Relaxed structures: K2PbMo2O8

In K2PbMo2O8, a fraction x of the Mo atoms was replaced by W. Every composition used one cell of 13 atoms with 2 of these sites, and the atoms and the lattice relaxed.

K2PbMo2O8 (R-3m), relaxed in HSE06 (VASP):
{"group": "R-3m", "cell": {"a": 6.074, "c": 20.893}, "sites": [["K", "6c", 0, 0, 0.1908], ["Mo", "6c", 0, 0, 0.3971], ["O", "6c", 0, 0, 0.3144], ["O", "18h", 0.0135, 0.5067, 0.2432], ["Pb", "3a", 0, 0, 0]]}

K2PbMo2O8 (R-3m), relaxed in PBEsol (VASP):
{"group": "R-3m", "cell": {"a": 5.99, "c": 20.772}, "sites": [["K", "6c", 0, 0, 0.1913], ["Mo", "6c", 0, 0, 0.3976], ["O", "6c", 0, 0, 0.3136], ["O", "18h", 0.0071, 0.5036, 0.2421], ["Pb", "3a", 0, 0, 0]]}

K2PbMo2O8 (R-3m), relaxed in GAM (VASP):
{"group": "R-3m", "cell": {"a": 6.16, "c": 20.942}, "sites": [["K", "6c", 0, 0, 0.1906], ["Mo", "6c", 0, 0, 0.3974], ["O", "6c", 0, 0, 0.3147], ["O", "18h", 0.0158, 0.5079, 0.2428], ["Pb", "3a", 0, 0, 0]]}

K2PbMoWO8 (R3m), relaxed in PBEsol (VASP):
{"group": "R3m", "cell": {"a": 6.013, "c": 20.777}, "sites": [["K", "3a", 0, 0, 0.1907], ["K", "3a", 0, 0, 0.8092], ["Mo", "3a", 0, 0, 0.3974], ["O", "3a", 0, 0, 0.3134], ["O", "3a", 0, 0, 0.6875], ["O", "9b", 0.0049, 0.5025, 0.242], ["O", "9b", 0.1709, 0.3417, 0.0911], ["Pb", "3a", 0, 0, 0.0002], ["W", "3a", 0, 0, 0.6025]]}

K2PbMoWO8 (R3m), relaxed in r2SCAN (VASP):
{"group": "R3m", "cell": {"a": 6.012, "c": 20.918}, "sites": [["K", "3a", 0, 0, 0.1918], ["K", "3a", 0, 0, 0.8083], ["Mo", "3a", 0, 0, 0.6017], ["O", "3a", 0, 0, 0.314], ["O", "3a", 0, 0, 0.6853], ["O", "9b", 0.0087, 0.5044, 0.2414], ["O", "9b", 0.1694, 0.3388, 0.0921], ["Pb", "3a", 0, 0, 0], ["W", "3a", 0, 0, 0.3984]]}

K2PbMoWO8 (R3m), relaxed in GAM (VASP):
{"group": "R3m", "cell": {"a": 6.178, "c": 20.947}, "sites": [["K", "3a", 0, 0, 0.1902], ["K", "3a", 0, 0, 0.8096], ["Mo", "3a", 0, 0, 0.3973], ["O", "3a", 0, 0, 0.3146], ["O", "3a", 0, 0, 0.6861], ["O", "9b", 0.0141, 0.5071, 0.2427], ["O", "9b", 0.1751, 0.3502, 0.0905], ["Pb", "3a", 0, 0, 0.0001], ["W", "3a", 0, 0, 0.6025]]}

K2PbW2O8 (R-3m), relaxed in PBEsol (VASP):
{"group": "R-3m", "cell": {"a": 6.036, "c": 20.781}, "sites": [["K", "6c", 0, 0, 0.1902], ["O", "6c", 0, 0, 0.3122], ["O", "18h", 0.0062, 0.5031, 0.2422], ["Pb", "3a", 0, 0, 0], ["W", "6c", 0, 0, 0.3973]]}

K2PbW2O8 (R-3m), relaxed in r2SCAN (VASP):
{"group": "R-3m", "cell": {"a": 6.033, "c": 20.917}, "sites": [["K", "6c", 0, 0, 0.1912], ["O", "6c", 0, 0, 0.3137], ["O", "18h", 0.0067, 0.5034, 0.2414], ["Pb", "3a", 0, 0, 0], ["W", "6c", 0, 0, 0.3982]]}

K2PbW2O8 (R-3m), relaxed in GAM (VASP):
{"group": "R-3m", "cell": {"a": 6.196, "c": 20.952}, "sites": [["K", "6c", 0, 0, 0.19], ["O", "6c", 0, 0, 0.3138], ["O", "18h", 0.0151, 0.5076, 0.2427], ["Pb", "3a", 0, 0, 0], ["W", "6c", 0, 0, 0.3974]]}
